Relaxed crystal structures

BiPt2O4 (P-1), relaxed in r2SCAN:
{"group": "P-1", "cell": {"a": 5.71, "b": 6.18, "c": 6.517, "alpha": 114.97, "beta": 96.45, "gamma": 111.43}, "sites": [["Bi", "2i", 0.3551, 0.2417, 0.646], ["Pt", "1a", 0, 0, 0], ["Pt", "1d", 0.5, 0, 0], ["Pt", "1c", 0, 0.5, 0], ["Pt", "1g", 0, 0.5, 0.5], ["O", "2i", 0.1407, 0.3959, 0.2258], ["O", "2i", 0.9886, 0.1274, 0.7577], ["O", "2i", 0.6211, 0.3508, 0.0064], ["O", "2i", 0.6643, 0.1406, 0.3542]]}
